Relaxed surfaces of In2MgGeN4 (Pmn21)

Miller indices refer to the conventional cell with roughly a = 6.8 Å, b = 5.8 Å, c = 5.5 Å. A slab's termination, or an adsorbate's site, needn't be the most stable one. Unless it was free, the lattice is the bulk crystal's, which may come from another functional.

A (110) slab with H added as an adsorbate (4 Ge, 1 H, 8 In, 4 Mg and 16 N atoms, net moment 0.7 μB), relaxed in r2SCAN with the first 18 atoms held:
33
Lattice="5.4622 0 0 0 8.9774 0 0 0 22.3832" pbc="T T F"
N 0.708 2.131 6.01
Mg 2.669 1.834 6.084
In 5.362 0.269 6.428
N 3.317 8.926 6.378
N 0.607 4.965 7.082
In 2.672 5.079 7.131
Ge 0.045 3.225 7.319
N 3.617 3.216 7.289
Ge 2.748 8.324 8.016
N 0.883 8.327 8.065
In 0.021 6.439 8.49
N 3.326 6.58 8.453
N 0.561 2.568 9.068
In 2.75 2.495 9.192
N 3.4 0.457 9.394
Mg 0.031 0.572 9.53
Mg 2.762 5.808 10.353
N 0.669 5.924 10.489
In 0.03 3.894 10.663
N 3.301 3.821 10.825
N 0.598 8.781 11.422
In 2.761 8.883 11.386
N 3.618 6.992 11.841
Ge 0.024 7.034 11.866
Ge 2.742 3.129 12.48
N 0.872 3.155 12.592
In 5.396 1.274 12.761
N 3.322 1.417 12.801
N 0.621 6.445 13.487
Mg 5.434 4.604 13.707
In 2.721 6.446 13.739
N 3.423 4.271 13.829
H 3.119 3.859 14.712

A (110) slab with H added as an adsorbate (4 Ge, 1 H, 8 In, 4 Mg and 16 N atoms, net moment 0.8 μB), relaxed in r2SCAN with the first 18 atoms held:
33
Lattice="5.4622 0 0 0 8.9774 0 0 0 22.3832" pbc="T T F"
N 0.708 2.131 6.01
Mg 2.669 1.834 6.084
In 5.362 0.269 6.428
N 3.317 8.926 6.378
N 0.607 4.965 7.082
In 2.672 5.079 7.131
Ge 0.045 3.225 7.319
N 3.617 3.216 7.289
Ge 2.748 8.324 8.016
N 0.883 8.327 8.065
In 0.021 6.439 8.49
N 3.326 6.58 8.453
N 0.561 2.568 9.068
In 2.75 2.495 9.192
N 3.4 0.457 9.394
Mg 0.031 0.572 9.53
Mg 2.762 5.808 10.353
N 0.669 5.924 10.489
In 0.008 3.885 10.668
N 3.294 3.828 10.786
N 0.598 8.791 11.441
In 2.76 8.926 11.399
N 3.603 7.028 11.824
Ge 5.448 7.058 11.777
Ge 2.786 3.214 12.542
N 0.899 3.187 12.558
In 5.397 1.339 12.743
N 3.336 1.457 12.772
N 0.635 6.419 13.444
In 2.842 6.315 13.746
N 3.458 4.297 13.833
Mg 5.424 4.5 13.784
H 0.3 7.077 14.149

A (110) slab (4 Ge, 8 In, 4 Mg and 16 N atoms), relaxed in r2SCAN with the first 18 atoms held:
32
Lattice="5.4622 0 0 0 8.9774 0 0 0 22.3832" pbc="T T F"
N 0.708 2.131 6.01
Mg 2.669 1.834 6.084
In 5.362 0.269 6.428
N 3.317 8.926 6.378
N 0.607 4.965 7.082
In 2.672 5.079 7.131
Ge 0.045 3.225 7.319
N 3.617 3.216 7.289
Ge 2.748 8.324 8.016
N 0.883 8.327 8.065
In 0.021 6.439 8.49
N 3.326 6.58 8.453
N 0.561 2.568 9.068
In 2.75 2.495 9.192
N 3.4 0.457 9.394
Mg 0.031 0.572 9.53
Mg 2.762 5.808 10.353
N 0.669 5.924 10.489
In 0.019 3.886 10.692
N 3.291 3.812 10.817
N 0.595 8.777 11.43
In 2.753 8.919 11.394
N 3.615 7.031 11.82
Ge 0.017 7.033 11.869
N 0.887 3.164 12.597
Ge 2.777 3.157 12.566
In 5.404 1.302 12.752
N 3.339 1.416 12.8
In 2.631 6.11 13.455
N 0.586 6.43 13.506
Mg 5.401 4.545 13.802
N 3.44 4.249 13.877

A (110) slab (4 Ge, 8 In, 4 Mg and 16 N atoms), relaxed in HSE06+D4 with the first 18 atoms held:
32
Lattice="5.4622 0 0 0 8.9774 0 0 0 22.3832" pbc="T T F"
N 0.708 2.131 6.01
Mg 2.669 1.834 6.084
In 5.362 0.269 6.428
N 3.317 8.926 6.378
N 0.607 4.965 7.082
In 2.672 5.079 7.131
Ge 0.045 3.225 7.319
N 3.617 3.216 7.289
Ge 2.748 8.324 8.016
N 0.883 8.327 8.065
In 0.021 6.439 8.49
N 3.326 6.58 8.453
N 0.561 2.568 9.068
In 2.75 2.495 9.192
N 3.4 0.457 9.394
Mg 0.031 0.572 9.53
Mg 2.762 5.808 10.353
N 0.669 5.924 10.489
In 0.016 3.898 10.658
N 3.301 3.817 10.78
N 0.599 8.775 11.415
In 2.744 8.91 11.366
Ge 0.012 7.038 11.849
N 3.613 7.039 11.801
N 0.886 3.163 12.538
Ge 2.774 3.156 12.512
In 5.395 1.32 12.679
N 3.345 1.422 12.733
In 2.623 6.101 13.403
N 0.595 6.427 13.472
Mg 5.396 4.546 13.734
N 3.439 4.255 13.81

A (110) slab with H added as an adsorbate (4 Ge, 1 H, 8 In, 4 Mg and 16 N atoms, net moment 1 μB), relaxed in HSE06+D4 with the first 18 atoms held:
33
Lattice="5.4622 0 0 0 8.9774 0 0 0 22.3832" pbc="T T F"
N 0.708 2.131 6.01
Mg 2.669 1.834 6.084
In 5.362 0.269 6.428
N 3.317 8.926 6.378
N 0.607 4.965 7.082
In 2.672 5.079 7.131
Ge 0.045 3.225 7.319
N 3.617 3.216 7.289
Ge 2.748 8.324 8.016
N 0.883 8.327 8.065
In 0.021 6.439 8.49
N 3.326 6.58 8.453
N 0.561 2.568 9.068
In 2.75 2.495 9.192
N 3.4 0.457 9.394
Mg 0.031 0.572 9.53
Mg 2.762 5.808 10.353
N 0.669 5.924 10.489
In 0.028 3.912 10.631
N 3.311 3.829 10.778
N 0.606 8.781 11.399
In 2.754 8.866 11.364
N 3.621 7 11.813
Ge 0.021 7.039 11.85
Ge 2.745 3.139 12.427
N 0.877 3.157 12.532
In 5.387 1.302 12.665
N 3.336 1.432 12.711
N 0.647 6.437 13.435
Mg 5.439 4.615 13.644
In 2.733 6.466 13.736
N 3.432 4.27 13.756
H 3.146 3.863 14.643

A (110) slab with H added as an adsorbate (4 Ge, 1 H, 8 In, 4 Mg and 16 N atoms, net moment 1 μB), relaxed in HSE06+D4 with the first 18 atoms held:
33
Lattice="5.4622 0 0 0 8.9774 0 0 0 22.3832" pbc="T T F"
N 0.708 2.131 6.01
Mg 2.669 1.834 6.084
In 5.362 0.269 6.428
N 3.317 8.926 6.378
N 0.607 4.965 7.082
In 2.672 5.079 7.131
Ge 0.045 3.225 7.319
N 3.617 3.216 7.289
Ge 2.748 8.324 8.016
N 0.883 8.327 8.065
In 0.021 6.439 8.49
N 3.326 6.58 8.453
N 0.561 2.568 9.068
In 2.75 2.495 9.192
N 3.4 0.457 9.394
Mg 0.031 0.572 9.53
Mg 2.762 5.808 10.353
N 0.669 5.924 10.489
In 0.004 3.901 10.635
N 3.305 3.834 10.741
N 0.604 8.79 11.422
In 2.752 8.913 11.374
N 3.605 7.036 11.795
Ge 5.444 7.064 11.759
N 0.899 3.186 12.498
Ge 2.785 3.219 12.484
In 5.387 1.36 12.656
N 3.344 1.467 12.694
N 0.645 6.418 13.405
Mg 5.421 4.506 13.711
In 2.845 6.319 13.718
N 3.46 4.304 13.759
H 0.303 7.052 14.125
